Orthorhombic CrInSe3 from first principles

This crystal was modelled from CrAlSe3 (Cmc21; itself a constructed crystal) by replacing Al by In.

VASP relaxed the cell in r2SCAN+rVV10, with PBE PAW potentials (Cr, Se, In_d), a 450 eV cutoff, Gaussian smearing of 0.02 eV. That geometry also served for the hybrid HSE06 (VASP) and MS-B86bl (VASP). A copy was also relaxed with rev-vdW-DF2 (VASP).

Computing times, on virtual CPUs of a shared AMD EPYC server
Method | k-points | One run
r2SCAN+rVV10 (VASP) | 6×4×6 | not given
rev-vdW-DF2 (VASP) | 6×4×6 | not given
MS-B86bl (VASP) | 6×4×6 | not given
HSE06 (VASP) | 4×2×4 | not given
PBEsol+DMFT (w2dynamics) | 10×6×10 | 23 min on 8 CPUs
One run is the wall time to compute the 10-atom cell from scratch, at fixed geometry with those k-points, plus any analysis of its bands, orbitals and charges, which differs between methods. DMFT's k-points and times are for primitive cells, which can have fewer atoms, and one run covers its bands and all the iterations of its loop.

MS-B86bl is a meta-GGA “made simple”, meant for molecules on metals. MS-B86bl typically makes a semiconductor's gap 0.8 eV too narrow. The spins were started parallel, and another order may lie lower.

The crystal is orthorhombic (Cmc21). Its primitive cell in fractional coordinates:
a, b, c = 3.913, 6.429, 9.671 Å; α, β, γ = 90°, 78.33°, 90°
In 0.1203 0.5154 0.7593
In 0.8797 0.0154 0.2407
Cr 0.3281 0.5706 0.3438
Cr 0.6719 0.0706 0.6562
Se 0.1051 0.9068 0.7898
Se 0.8949 0.4068 0.2102
Se 0.2341 0.2745 0.5318
Se 0.7659 0.7745 0.4682
Se 0.4365 0.8144 0.127
Se 0.5635 0.3144 0.873

Cr has 6 Se at 2.56 to 2.63 Å; In has 4 Se at 2.53 to 2.65 Å.

Property | r2SCAN+rVV10 | HSE06 | rev-vdW-DF2 | MS-B86bl
Band gap (eV) | 0.43 | 0.87 | 0.31 | 0.58
Formation energy (eV/atom) | −0.712 | n/a | −0.443 | n/a
Spin moment per atom (μB) | 0.60 | 0.60 | 0.60 | 0.60
Volume per atom (Å³) | 23.82 | n/a | 23.62 | n/a
Harmonic-mean electron mass (m_e) | 0.797 | n/a | 0.796 | n/a
Harmonic-mean hole mass (m_e) | 0.43 | n/a | 0.40 | n/a

In r2SCAN+rVV10 the valence edge is mainly Se p; the conduction edge is mainly Cr d. Dynamical mean-field theory (PBEsol+DMFT in w2dynamics; U = 4.5 eV and J = 0.7 eV on Cr d; a static U of 3 eV on Se p) describes the paramagnet at 600 K. Such results depend on U and J, and a gap is typically 0.6 eV off. The paramagnet is an insulator, whose states are 21% Cr d just below the gap and 56% just above. It has a gap of about 0.7 eV and unscreened d moments of up to 3.3 μB.